Relaxed crystal structures

MnIr2B (R3m), relaxed in r2SCAN:
{"group": "R3m", "cell": {"a": 2.805, "c": 21.836}, "sites": [["Ir", "3a", 0, 0, 0.066], ["Ir", "3a", 0, 0, 0.9323], ["B", "3a", 0, 0, 0.3329], ["Mn", "3a", 0, 0, 0.4987]]}

Mn3PtB (Pm-3m), relaxed in r2SCAN:
{"group": "Pm-3m", "cell": {"a": 4.041}, "sites": [["Pt", "1a", 0, 0, 0], ["B", "1b", 0.5, 0.5, 0.5], ["Mn", "3c", 0, 0.5, 0.5]]}

Mn3OsB (P4mm), relaxed in r2SCAN:
{"group": "P4mm", "cell": {"a": 3.873, "c": 4.01}, "sites": [["Mn", "1a", 0, 0, 0], ["Mn", "2c", 0.5, 0, 0.4802], ["Os", "1b", 0.5, 0.5, 0.0269], ["B", "1a", 0, 0, 0.5104]]}

Mn3Ir9B4 (R3m), relaxed in r2SCAN:
{"group": "R3m", "cell": {"a": 5.566, "c": 22.243}, "sites": [["Ir", "3a", 0, 0, 0.066], ["Ir", "9b", 0.4965, 0.5035, 0.0643], ["Ir", "3a", 0, 0, 0.9331], ["Ir", "9b", 0.5046, 0.4954, 0.9335], ["B", "3a", 0, 0, 0.33], ["B", "9b", 0.5004, 0.4996, 0.3336], ["Ir", "3a", 0, 0, 0.4985], ["Mn", "9b", 0.4997, 0.5003, 0.4988]]}

Mn3Ir9B4 (P-6m2), relaxed in r2SCAN:
{"group": "P-6m2", "cell": {"a": 5.575, "c": 7.416}, "sites": [["Ir", "2g", 0, 0, 0.1975], ["Ir", "6n", 0.4964, 0.5036, 0.1956], ["B", "1e", "2/3", "1/3", 0], ["B", "3j", 0.1648, 0.8352, 0], ["Ir", "1d", "1/3", "2/3", 0.5], ["Mn", "3k", 0.8333, 0.1667, 0.5]]}

Mn3OsIr8B4 (R3m), relaxed in r2SCAN:
{"group": "R3m", "cell": {"a": 5.565, "c": 22.157}, "sites": [["Ir", "3a", 0, 0, 0.066], ["Ir", "9b", 0.4976, 0.5024, 0.0648], ["Ir", "3a", 0, 0, 0.9326], ["Ir", "9b", 0.5039, 0.4961, 0.933], ["B", "3a", 0, 0, 0.3309], ["B", "9b", 0.5009, 0.4991, 0.3333], ["Os", "3a", 0, 0, 0.4983], ["Mn", "9b", 0.4997, 0.5003, 0.4987]]}

Mn3Ir8PtB4 (R3m), relaxed in r2SCAN:
{"group": "R3m", "cell": {"a": 5.59, "c": 22.209}, "sites": [["Ir", "3a", 0, 0, 0.066], ["Ir", "9b", 0.4969, 0.5031, 0.0643], ["Ir", "3a", 0, 0, 0.9335], ["Ir", "9b", 0.5038, 0.4962, 0.9339], ["B", "3a", 0, 0, 0.3302], ["B", "9b", 0.5002, 0.4998, 0.3338], ["Pt", "3a", 0, 0, 0.4988], ["Mn", "9b", 0.4997, 0.5003, 0.499]]}

Mn3RhB (Pm-3m), relaxed in r2SCAN:
{"group": "Pm-3m", "cell": {"a": 3.993}, "sites": [["Rh", "1a", 0, 0, 0], ["B", "1b", 0.5, 0.5, 0.5], ["Mn", "3c", 0, 0.5, 0.5]]}
